Relaxed point defects in Te2O5 (P21)

Each is one defect in a periodic cell, named by the atoms that it adds and removes. Nearby atoms may have rearranged, and its site needn't be the most stable one. Unless it was free, the lattice is the bulk crystal's, which may come from another functional.

F in place of one O atom (FO39Te16, charge +1), loosely relaxed in r2SCAN:
56
Lattice="0 9.4602 0 -3.425 4.7301 -7.8245 -10.8208 0 -0.092" pbc="T T T"
Te -12.893 6.602 -7.837
Te -7.48 6.608 -7.781
Te -12.872 11.322 -7.812
Te -7.467 11.329 -7.778
O -11.559 7.818 -7.195
O -11.556 12.564 -7.159
O -8.847 7.844 -7.133
O -6.144 7.823 -7.141
O -3.431 7.836 -7.07
O -8.85 12.576 -7.139
O -6.148 12.57 -7.146
O -3.433 12.605 -7.023
O -10.162 9.869 -6.279
O -4.726 5.142 -6.23
O -10.147 5.168 -6.225
O -12.902 5.71 -6.185
O -4.744 9.869 -6.216
O -7.479 5.744 -6.133
O -12.889 10.486 -6.144
O -7.487 10.488 -6.123
Te -3.362 4.508 -5.065
Te -8.813 4.771 -4.893
Te -8.849 9.503 -4.928
Te -3.421 9.473 -4.889
O -9.164 11.141 -4.079
F -3.624 6.167 -4.042
O -9.093 6.402 -4.012
O -3.736 11.091 -4.008
O -5.028 3.978 -3.94
O -10.478 4.056 -3.886
O -5.104 8.687 -3.878
O -10.493 8.759 -3.895
Te -10.813 2.411 -3.054
Te -5.405 2.393 -3.007
Te -10.789 7.122 -3.038
Te -5.549 7.187 -2.873
O -6.753 3.421 -1.831
O -1.343 3.394 -1.751
O -6.824 8.142 -1.791
O -1.358 8.088 -1.753
O -9.496 2.77 -1.703
O -4.101 2.777 -1.655
O -9.518 7.536 -1.654
O -4.098 7.5 -1.674
O -10.826 0.742 -0.855
O -8.107 0.722 -0.774
O -5.423 0.736 -0.794
O -2.711 0.739 -0.76
O -10.822 5.495 -0.816
O -8.108 5.469 -0.785
O -5.425 5.506 -0.806
O -2.701 5.461 -0.737
Te -6.78 4.232 -0.15
Te -1.372 4.234 -0.092
Te -6.784 8.996 -0.084
Te -1.394 8.981 -0.128

F in place of one O atom (FO39Te16, charge -1), loosely relaxed in r2SCAN:
56
Lattice="0 9.4602 0 -3.425 4.7301 -7.8245 -10.8208 0 -0.092" pbc="T T T"
Te -12.866 6.584 -7.794
Te -7.466 6.586 -7.761
Te -12.868 11.317 -7.798
Te -10.193 13.701 -7.842
Te -4.766 13.671 -7.817
Te -7.367 11.351 -7.718
O -11.535 7.819 -7.196
O -6.1 7.787 -7.183
O -8.819 7.841 -7.139
O -3.409 7.842 -7.089
O -11.53 12.508 -7.119
O -3.348 12.589 -6.998
O -5.963 12.548 -6.888
O -8.886 12.724 -6.879
O -10.136 9.85 -6.267
O -4.726 9.904 -6.343
O -4.687 5.221 -6.17
O -10.203 5.272 -6.192
O -12.894 5.798 -6.096
O -7.491 5.805 -6.062
O -12.901 10.42 -6.148
O -7.454 10.471 -6.061
Te -8.799 9.418 -4.97
Te -3.512 9.469 -4.953
Te -8.85 4.719 -4.937
Te -3.439 4.786 -4.805
O -5.41 8.715 -4.195
O -10.503 3.872 -3.982
O -9.06 11.01 -4.005
O -3.793 11.066 -4.031
O -9.159 6.311 -3.941
O -3.823 6.399 -3.936
O -10.508 8.711 -3.892
O -5.11 4.004 -3.846
Te -10.761 2.259 -3.065
Te -5.555 7.208 -3.115
Te -5.45 2.37 -2.985
Te -10.799 7.095 -3
F -4.123 7.989 -2.131
O -6.81 3.278 -1.804
O -1.294 3.28 -1.812
O -9.49 2.712 -1.694
O -4.093 2.714 -1.668
O -9.5 7.536 -1.651
O -6.693 8.096 -1.687
O -1.355 8.061 -1.636
O -10.762 5.454 -0.873
O -10.816 0.727 -0.784
O -8.126 5.447 -0.774
O -5.464 5.425 -0.842
O -2.628 5.381 -0.788
O -2.721 0.648 -0.663
O -8.125 0.666 -0.727
O -5.428 0.749 -0.738
Te -6.759 4.237 -0.18
Te -1.327 4.19 -0.182

F in place of one O atom (FO39Te16, atomic moments summing to 0.9 μB), loosely relaxed in r2SCAN:
56
Lattice="0 9.4602 0 -3.425 4.7301 -7.8245 -10.8208 0 -0.092" pbc="T T T"
Te -12.863 6.594 -7.805
Te -7.459 6.593 -7.778
Te -12.868 11.333 -7.812
Te -7.414 11.265 -7.604
O -11.528 7.821 -7.185
O -6.109 7.804 -7.166
O -11.532 12.54 -7.162
O -8.814 7.848 -7.138
O -3.407 7.847 -7.077
O -8.84 12.631 -7.05
O -6.064 12.575 -7.013
O -3.39 12.582 -7.035
O -10.113 9.861 -6.25
O -4.722 9.896 -6.289
O -10.158 5.19 -6.244
O -4.712 5.191 -6.199
O -12.886 10.461 -6.151
O -12.892 5.778 -6.125
O -7.484 5.784 -6.095
O -7.446 10.427 -5.953
Te -8.837 4.738 -4.925
Te -8.869 9.369 -4.872
Te -3.451 9.492 -4.926
Te -3.44 4.774 -4.84
O -10.481 3.919 -3.955
O -9.166 6.337 -3.992
O -3.817 6.398 -3.969
O -5.261 8.731 -4.035
O -9.114 10.986 -3.962
O -3.772 11.093 -4.02
O -5.108 4.008 -3.871
O -10.581 8.682 -3.916
Te -5.54 7.148 -3.119
Te -10.789 2.312 -3.041
Te -5.429 2.381 -2.989
Te -10.843 7.067 -2.992
F -4.147 7.673 -1.877
O -1.318 3.348 -1.792
O -6.768 3.37 -1.804
O -6.726 8.101 -1.769
O -9.497 2.753 -1.685
O -4.088 2.753 -1.664
O -9.512 7.525 -1.682
O -1.368 8.074 -1.692
O -10.778 5.471 -0.859
O -10.81 0.738 -0.817
O -8.107 0.7 -0.761
O -5.406 0.743 -0.784
O -8.1 5.466 -0.766
O -5.413 5.487 -0.797
O -2.703 0.688 -0.716
O -2.66 5.426 -0.748
Te -6.759 4.242 -0.148
Te -1.333 4.209 -0.14
Te -6.762 8.966 -0.102
Te -1.347 8.962 -0.049
